Relaxed structures: amorphous Si20In12Te68

A learned potential made each cell by melting and quenching, and DFT then relaxed it at 0 K.

A cell of the glass, with its volume free (12 In, 20 Si and 68 Te atoms), relaxed in r2SCAN+rVV10:
100
Lattice="15.2955 0 0 0 15.2955 0 0 0 15.2955" pbc="T T T"
Te 14.71 3.267 0.402
In 3.844 5.389 0.428
Te 11.766 5.014 0.565
Te 1.895 13.986 0.633
Te 4.785 1.508 1.41
Te 11.207 9.364 1.683
Te 14.333 10.891 1.842
Te 13.453 14.711 1.875
Te 1.677 8.062 1.99
Te 3.508 11.063 1.997
Te 8.868 0.094 2.111
Te 8.006 4.101 2.21
Te 14.476 6.836 2.333
Si 5.718 12.283 2.298
Si 10.161 5.49 2.414
In 9.772 12.736 2.477
Te 9.118 7.751 2.551
Te 15.277 2.853 3.117
Te 3.409 4.533 3.059
Si 13.266 8.985 3.153
Te 7.644 10.954 3.162
Te 10.974 2.141 3.367
Si 13.742 12.768 3.47
Si 13.373 1.265 3.626
Te 3.349 0.126 3.832
Si 2.806 6.83 3.902
Si 5.211 13.709 4.091
Si 3.348 10.377 4.429
Te 4.791 8.279 4.513
Te 11.299 4.789 4.597
Te 11.566 12.393 4.666
Te 0.541 12.946 4.88
In 13.977 6.336 5.315
Te 6.689 2.073 5.444
Te 0.998 10.163 5.399
Te 7.183 14.609 5.384
Te 12.638 8.842 5.553
Si 4.295 1.41 5.863
Te 4.619 12.018 5.86
Te 13.962 0.56 5.953
Te 1.456 6.92 6.006
Te 5.608 5.227 6.367
Te 8.051 6.585 6.445
Te 2.682 3.257 6.469
Te 8.865 11.367 7.069
Te 10.127 0.18 7.156
In 7.254 9.06 7.385
In 12.25 2.278 7.539
Te 13.88 4.655 7.67
Te 4.06 15.162 7.844
Te 4.451 9.225 8.191
Te 13.789 12.572 8.208
Si 2.783 1.891 8.639
In 4.593 6.348 8.752
Te 9.664 4.13 9
Te 11.352 8.497 9.029
In 11.712 14.063 9.087
Te 8.326 0.617 9.216
In 11.914 5.765 9.462
Si 8.397 11.585 9.52
Te 2.54 12.329 9.525
Te 0.539 1.465 9.652
In 0.334 13.964 9.759
Te 2.264 5.297 9.876
Te 0.293 8.244 9.898
Te 6.138 12.623 10.045
Te 12.409 1.352 10.315
Te 4.06 3.206 10.343
Te 7.884 9.172 10.332
Si 5.524 10.192 10.335
Si 9.977 2.114 10.485
Te 6.548 6.121 10.724
Te 10.049 12.793 11.037
In 1.58 10.374 11.208
Si 11.984 8.959 11.424
Si 13.959 7.692 11.745
Te 13.309 5.283 11.86
Te 12.554 11.387 11.917
Te 4.197 9.816 12.468
Te 14.867 14.047 12.614
In 4.8 6.971 12.662
Si 9.457 2.14 12.816
Te 3.814 15.14 12.76
Te 10.098 8.287 12.943
Te 8.959 4.591 13.169
Te 7.763 0.363 13.407
Te 15.194 11.142 13.405
Te 2.349 5.994 13.488
Si 1.484 15.262 13.783
Te 1.399 2.482 13.947
Te 14.745 8.192 14.105
Te 11.408 1.237 14.152
Te 5.379 3.211 14.438
In 12.009 7.595 14.8
Te 10.33 12.541 15.013
Si 9.627 14.94 15.026
Si 7.346 4.672 15.114
Te 6.305 7.019 15.177
Te 6.067 12.995 15.205
Si 4.225 14.733 15.228

A cell of the glass, with its volume free (12 In, 20 Si and 68 Te atoms), relaxed in r2SCAN+rVV10:
100
Lattice="15.2625 0 0 0 15.2625 0 0 0 15.2625" pbc="T T T"
Si 11.171 4.061 0.029
Te 1.813 12.422 0.027
Si 7.453 5.09 0.22
Te 10.286 1.702 0.329
Te 6.446 11.642 0.521
Te 15.02 2.071 0.803
Te 6.371 7.307 0.822
In 12.202 7.535 1.224
Te 10.136 9.388 1.255
In 7.687 14.128 1.377
Te 3.576 4.455 1.497
In 1.224 6.342 2.125
Te 3.347 8.592 2.09
Te 1.48 0.238 2.2
Te 11.995 4.915 2.202
Te 5.685 0.565 2.358
Si 15.175 10.432 2.423
Te 7.729 4.141 2.524
Te 10.016 13.224 2.535
Te 13.753 12.43 3.135
Te 12.72 0.689 3.173
Si 6.75 6.412 3.188
Te 14.251 8.169 3.179
In 2.677 2.607 3.462
Te 2.117 10.511 3.671
Te 0.234 3.936 3.832
Te 7.166 10.233 3.841
Si 14.759 14.698 3.762
Si 9.122 11.791 4.409
Te 4.584 6.205 4.564
Te 8.39 7.742 4.585
Si 5.911 0.185 4.802
Te 11.065 10.207 5.068
Te 4.981 13.129 5.222
Te 8.275 0.617 5.607
Te 4.26 1.94 5.735
Te 11.899 1.756 5.838
Te 8.637 4.573 5.795
Te 0.583 14.986 5.987
In 14.608 2.298 6.139
Si 8.899 13.481 6.15
In 5.856 4.375 6.288
Te 1.162 6.88 6.259
Te 4.147 9.365 6.638
Te 12.514 6.091 6.784
Te 0.298 11.095 6.848
Te 11.211 13.549 7.173
Si 1.705 9.077 7.371
Si 10.602 11.063 7.402
Si 5.458 13.138 7.708
Si 14.769 5.888 7.941
Te 8.16 10.422 7.878
Si 7.728 12.868 8.059
Si 8.907 5.01 8.275
Te 0.27 3.558 8.464
Si 11.206 4.897 8.601
Te 11.375 2.42 8.665
Te 4.398 11.111 8.83
Te 4.925 15.252 8.934
Te 5.395 3.985 9.018
Te 7.839 7.143 8.993
In 1.516 12.216 9.115
Te 2.172 15.01 9.101
Te 7.954 2.952 9.408
Te 11.9 10.157 9.402
Si 1.617 8.478 9.646
Te 3.728 7.071 9.732
Te 14.776 7.197 10.113
In 10.158 7.951 10.331
Te 13.473 0.474 10.39
Te 8.279 13.636 10.376
Te 14.284 13.08 10.795
Te 11.667 5.691 10.916
In 10.093 11.66 11.223
Te 1.291 10.382 11.273
Te 11.089 0.236 11.787
Te 2.476 3.669 11.91
Si 3.476 5.966 11.996
Te 4.564 12.203 12.109
Te 2.938 0.032 12.223
Te 5.999 5.832 12.345
Te 8.946 9.319 12.538
Te 5.041 9.54 12.865
In 0.731 13.752 12.916
Te 13.099 3.485 13.634
Te 2.355 7.566 13.638
Te 11.5 12.161 13.601
Te 12.794 8.073 13.776
Si 12.074 1.182 13.874
Te 7.824 14.835 13.87
Te 6.033 3.626 13.996
Si 5.786 13.37 14.029
Te 9.554 5.62 14.136
Si 10.934 9.759 14.169
In 1.899 3.582 14.642
Te 0.25 5.978 14.671
Te 13.96 14.923 14.801
Te 3.925 15.003 14.845
Te 15.207 10.285 15.164
In 3.876 10.446 15.256

A cell of the glass, with its volume free (12 In, 20 Si and 68 Te atoms), relaxed in r2SCAN+rVV10:
100
Lattice="15.2327 0 0 0 15.2327 0 0 0 15.2327" pbc="T T T"
Te 5.46 11.032 0.015
In 0.281 10.687 0.169
Te 0.531 1.341 0.614
Te 6.094 7.257 0.679
Te 12.888 13.493 0.706
Te 11.945 2.877 0.799
Te 9.063 0.991 0.908
Te 2.388 5.352 0.89
Te 4.272 14.94 0.913
Te 4.527 3.484 1.053
Te 9.726 5.625 1.118
Si 5.258 12.808 1.783
Te 13.349 5.137 2.046
Te 10.928 9.915 2.139
Si 5.987 5.266 2.236
In 0.448 3.605 2.254
Si 12.617 11.779 2.58
Te 7.631 13.011 2.666
Si 8.186 4.558 2.802
Te 14.989 11.044 2.953
Si 8.429 2.222 3.051
Te 3.314 12.08 3.219
Te 14.95 7.281 3.541
Te 2.507 14.734 3.718
Te 6.619 9.487 3.909
Te 6.182 1.533 4.007
Te 4.61 5.61 4.319
Te 11.39 12.871 4.479
Te 12.31 2.27 4.718
Si 7.146 14.528 4.677
Te 1.183 2.949 4.848
Si 9.824 1.906 4.909
Te 9.037 5.737 4.88
Si 5.289 7.87 5.351
In 13.112 8.048 5.537
In 13.005 14.883 5.512
In 0.569 5.549 5.635
Te 3.052 8.966 5.677
Te 10.602 9.125 5.725
Te 0.555 13.813 5.656
Te 7.128 11.049 6.166
Te 5.545 13.298 6.213
Te 9.116 15.061 6.181
Si 9.01 3.626 6.289
Te 2.476 6.783 7.278
Te 14.991 9.436 7.347
Te 6.738 3.424 7.435
Te 13.421 5.748 7.375
Te 6.376 7.374 7.579
In 11.318 10.483 8.047
Te 13.772 11.88 8.048
In 0.992 15.18 8.095
Te 10.478 3.513 8.342
Te 12.473 14.907 8.344
Te 3.753 0.867 8.463
Te 3.435 11.418 8.641
Te 9.228 12.339 8.829
Te 14.239 1.9 8.886
Si 13.915 7.713 8.961
In 5.617 9.596 9.083
Te 1.282 4.127 9.33
Si 8.231 3.1 9.438
Te 11.797 8.485 9.983
Si 3.238 2.724 10.152
Te 5.029 4.417 10.237
Te 7.711 0.817 10.35
In 3.575 13.758 10.262
Te 1.625 9.973 10.395
Te 7.753 10.672 10.524
Te 0.763 13.699 10.523
Te 8.397 6.893 10.735
Te 2.606 6.145 11.013
Te 15.101 7.414 11.187
In 10.353 13.325 11.279
Si 8.467 4.466 11.369
Te 10.28 0.937 11.499
In 0.048 1.072 11.504
Te 5.041 8.378 11.801
Te 12.672 12.027 12.008
Te 10.85 3.914 12.219
Te 5.211 13.606 12.428
Te 2.683 1.855 12.525
Si 3.117 9.882 12.488
Te 14.374 4.143 12.894
Te 13.099 0.365 13.082
Si 9.208 7.273 13.103
Te 6.925 4.089 13.365
In 1.858 4.537 13.43
Te 11.532 6.379 13.393
Si 3.721 11.914 13.566
Te 9.081 9.661 13.777
Te 9.118 13.226 13.835
Te 13.474 9.13 14.112
Si 11.455 12.327 14.222
Te 2.077 8.635 14.403
Te 1.581 12.99 14.368
Si 13.848 2.276 14.534
Si 7.925 6.047 14.64
Si 11.309 10.122 14.915
Te 6.522 1.16 15.122

A cell of the glass, with its volume free (12 In, 20 Si and 68 Te atoms), relaxed in r2SCAN+rVV10:
100
Lattice="15.3413 0 0 0 15.3413 0 0 0 15.3413" pbc="T T T"
Te 1.655 4.851 0
Te 3.121 1.525 0.234
Te 9.087 8.097 0.338
Te 7.833 0.534 0.358
Te 0.717 7.479 0.565
Te 6.399 3.869 0.726
Si 10.293 0.848 0.824
Si 14.91 3.933 1.139
Te 6.752 12.095 1.208
Te 14.869 1.414 1.401
In 9.154 10.651 1.389
Si 6.169 6.192 1.733
Te 11.868 7.096 1.992
Te 10.417 3.14 2.056
Te 11.299 14.487 2.361
Si 14.336 7.091 2.543
Te 3.847 6.147 2.722
Te 3.035 10.083 2.898
Te 7.789 3.107 3.016
Te 3.96 13.878 3.385
Te 14.983 4.868 3.511
Te 7.725 6.242 3.736
Te 10.751 11.024 3.681
Si 11.916 8.812 3.904
Te 6.715 8.894 3.922
Si 4.275 8.213 4.046
Te 14.467 9.128 4.019
Te 2.682 2.48 4.177
In 10.937 1.077 4.356
Te 8.01 13.184 4.622
Si 3.435 11.805 4.693
Te 6.511 0.125 4.794
Te 13.733 1.482 4.899
In 2.062 15.243 4.911
Te 14.867 14.124 5.192
Te 8.708 1.69 5.959
Te 11.047 7.566 5.955
Te 1.371 11.772 6.149
Te 2.893 7.797 6.164
Te 5.222 11.046 6.318
In 3.189 3.192 6.747
Te 5.654 4.633 6.746
Te 13.218 11.08 7.149
Si 8.535 13.159 7.1
Te 11.496 3.801 7.188
Te 10.733 14.407 7.468
In 13.896 2.403 7.592
Si 4.68 6.849 7.636
Si 12.644 8.629 7.558
Te 2.529 14.05 7.636
Te 14.846 7.417 7.767
Te 6.671 8.293 8.101
Te 9.194 10.887 8.053
Si 4.77 12.704 8.162
Te 0.912 3.956 8.393
Si 11.336 12.144 8.448
Te 3.982 1.165 8.606
Te 6.778 14.214 8.601
Te 8.818 5.693 9.17
Te 13.672 0.35 9.435
Si 10.389 3.682 9.428
In 6.177 4.645 9.698
Te 3.675 6.085 9.814
Si 2.072 2.192 9.928
Te 11.947 8.596 10.029
Si 14.532 8.103 10.192
Te 9.112 1.666 10.254
Te 4.163 11.599 10.316
In 5.866 9.375 10.586
Te 0.333 10.292 10.656
Si 0.362 0.826 10.795
Te 11.745 12.719 10.933
Te 12.162 4.307 11.132
Te 1.402 13.986 11.442
Te 5.873 2.512 11.453
Te 0.076 6.256 11.625
In 10.192 6.644 11.6
Te 3.206 3.148 12.005
Te 8.37 9.097 11.965
In 9.368 11.673 12.122
In 13.687 11.05 12.428
Te 7.286 13.542 12.437
Te 4.125 8.06 12.514
In 10.212 2.733 12.625
Te 15.082 2.25 12.801
Te 6.365 6.184 13.191
Te 12.107 8.989 13.595
Te 9.125 5.117 13.793
In 14.012 6.996 13.908
Si 0.926 13.963 13.908
Te 4.54 14.995 14.028
Te 11.671 0.88 14.095
Si 0.862 0.906 14.626
Te 5.135 9.633 14.676
Te 14.295 12.652 14.683
Te 10.36 12.424 14.764
Si 8.032 13.482 14.837
Te 2.993 12.874 14.85
Te 12.913 4.657 15.1
Si 6.641 7.706 15.29

A cell of the glass, with its volume free (12 In, 20 Si and 68 Te atoms), relaxed in r2SCAN+rVV10:
100
Lattice="15.3103 0 0 0 15.3103 0 0 0 15.3103" pbc="T T T"
Te 12.716 1.004 0.195
In 7.824 2.568 0.5
Te 7.095 8.715 0.645
Te 3.498 12.913 1.05
Si 2.308 15.132 1.045
Si 9.468 13.888 1.125
Te 11.647 5.288 1.217
Te 3.589 1.952 1.445
In 5.597 6.528 1.471
Te 11.702 12.876 1.536
Te 5.96 14.304 1.649
Te 0.077 4.232 2.178
Te 13.331 9.13 2.184
Te 7.848 12.292 2.222
Te 8.815 0.685 2.356
Te 6.842 4.181 2.734
Te 0.471 0.047 2.786
Si 1.545 2.352 2.937
Te 3.158 6.507 2.959
Si 12.413 6.89 3.057
Te 5.225 10.185 3.202
Te 0.865 10.057 3.529
Te 11.565 3.453 3.567
Te 10.015 7.454 3.798
In 9.183 4.733 4.305
In 3.213 8.865 4.578
Te 4.478 12.385 4.679
In 4.492 4.921 4.922
Te 13.948 6.224 4.976
Te 12.996 11.945 5.132
Te 2.296 3.038 5.243
Te 6.572 7.047 5.423
Te 4.991 0.765 5.52
Si 15.284 11.108 5.6
Te 14.36 1.258 5.684
Te 7.507 14.868 6.128
Te 11.785 2.05 6.228
Te 10.614 8.624 6.429
Te 7.64 10.529 6.424
Si 13.022 7.836 6.679
Te 1.317 12.874 6.723
Te 10.334 13.608 6.66
Si 5.167 11.257 6.833
In 14.048 13.973 6.815
Te 8.522 3.833 7.01
Te 3.584 9.324 7.319
In 5.944 2.313 7.548
Si 6.91 5.775 7.525
Te 14.868 9.395 7.551
Te 4.556 4.794 7.914
Si 9.24 11.743 7.975
In 12.672 3.671 8.405
Te 0.441 6.354 8.393
Si 6.827 14.239 8.525
Te 4.627 12.969 8.595
Te 12.011 14.396 8.718
Te 11.322 10.427 8.795
Te 0.256 3.46 8.868
Te 12.985 6.573 8.934
Si 7.495 6.605 9.676
Te 6.599 1.01 9.907
Te 8.298 12.773 10.018
Te 10.606 2.996 10.144
Te 6.421 8.848 10.113
Te 2.815 1.109 10.198
Te 9.991 6.591 10.345
Te 1.264 12.407 10.688
Te 2.978 6.43 11.037
Si 0.68 2.066 11.064
Te 10.253 9.24 11.069
Te 13.9 0.662 11.213
Te 6.683 4.712 11.166
Te 14.913 8.905 11.715
Si 12.325 2.603 11.941
Si 4.889 7.877 11.872
In 2.875 14.283 12.048
Te 12.819 12.308 12.097
Si 15.118 11.391 12.429
Te 9.977 15.17 12.462
Te 13.385 4.751 12.656
Si 1.812 7.935 12.683
Te 5.34 13.099 12.694
Si 6.178 6.329 13.041
Te 3.621 9.642 13.148
Te 1.285 2.692 13.543
Te 8.733 11.448 13.608
Si 11.116 1.721 13.737
Te 5.901 1.631 13.977
Te 8.348 7.156 14.032
Te 1.027 15.241 14.076
Te 9.716 3.779 14.178
Si 8.735 13.868 14.221
Si 6.5 14.562 14.323
In 11.448 11.495 14.403
Te 4.66 5.073 14.571
In 14.527 8.738 14.704
Te 1.094 6.697 14.775
Te 0.452 11.338 14.868
Te 11.705 8.715 15.069
In 13.929 3.508 15.184

A cell of the glass, with its volume free (12 In, 20 Si and 68 Te atoms), relaxed in r2SCAN+rVV10:
100
Lattice="15.1532 0 0 0 15.1532 0 0 0 15.1532" pbc="T T T"
In 7.153 0.85 0.091
Si 12.787 10.522 0.061
Si 9.313 9.056 0.38
Te 4.37 0.874 0.742
Te 0.44 14.413 0.723
Te 8.308 6.836 0.929
Te 5.063 9.245 0.893
Te 12.711 4.049 1.116
Te 1.246 7.54 1.628
Si 0.427 9.937 1.587
Si 7.596 12.35 1.661
Te 8.719 14.587 1.993
Te 9.289 10.585 2.411
Te 5.557 4.656 2.541
Te 13.308 10.485 2.549
Te 1.337 3.599 2.639
Te 9.42 2.999 2.701
Te 14.029 0.144 2.775
Te 12.676 6.3 2.76
Si 4.15 10.328 2.936
Te 1.91 11.528 2.869
In 9.973 5.803 2.975
Si 4.246 1.263 3.163
Te 5.634 12.419 3.372
Si 3.641 3.469 3.665
Si 7.256 3.257 3.883
Si 0.6 1.543 3.959
Te 3.952 8.313 4.4
Te 6.328 0.907 4.529
Te 2.565 15.071 4.501
Te 8.234 12.449 5.315
Te 11.515 0.045 5.475
Te 11.139 12.437 5.457
Te 9.179 6.279 5.658
Te 11.354 8.503 5.746
Te 15.059 6.894 5.757
Te 14.6 1.988 6.116
Te 7.501 4.015 6.21
Te 3.593 4.068 6.185
Te 15.105 10.46 6.281
Te 7.29 9.727 6.368
Te 3.992 12.093 6.715
In 4.2 1.259 6.777
In 0.747 4.398 6.805
Te 14.881 13.208 6.777
Si 12.861 6.881 7.008
In 3.591 9.244 7.029
Te 9.374 0.804 7.058
Te 5.783 7.163 7.07
Te 11.656 4.652 7.361
In 6.595 12.548 7.781
In 9.634 9.469 7.934
Te 11.471 11.765 8.352
In 2.011 13.359 8.352
Te 6.331 0.254 8.593
Si 14.932 9.542 8.664
Te 2.19 0.975 8.862
In 11.047 14.665 8.881
Te 2.008 8.515 9.192
Si 13.091 3.882 9.349
Si 6.171 6.015 9.331
Te 13.125 7.879 9.301
Te 13.286 1.288 9.616
Te 0.338 4.564 9.587
Te 7.746 4.001 9.775
Te 3.835 5.433 10.059
Te 9.522 7.823 10.231
Te 7.565 11.67 10.262
In 4.38 0.504 10.648
Te 5.623 9.748 10.591
Te 14.627 11.1 10.63
Si 7.063 7.657 10.69
Te 2.486 11.808 10.689
Te 11.656 10.862 11.248
Te 11.71 4.494 11.492
Te 10.02 14.49 11.541
In 11.66 1.703 11.992
Te 14.272 14.014 12.121
Si 6.94 3.775 12.168
Si 4.004 6.335 12.437
Te 3.051 13.908 12.438
Si 11.958 13.052 12.482
Te 4.795 2.537 12.554
Te 14.633 6.953 12.839
Te 6.551 6.381 12.946
Te 2.99 8.582 12.874
Te 0.443 2.413 12.967
Te 6.915 14.107 13.202
Te 8.177 10.181 13.575
In 13.755 4.459 13.702
Te 8.577 3.002 13.89
Si 14.366 0.544 14.046
Te 2.949 5.012 14.292
Si 1.48 7.108 14.304
Te 0.034 10.602 14.334
Te 11.565 8.412 14.533
Te 4.332 11.529 14.639
Si 6.783 12.05 14.597
Te 12.055 1.227 14.74
Te 11.459 12.675 14.923
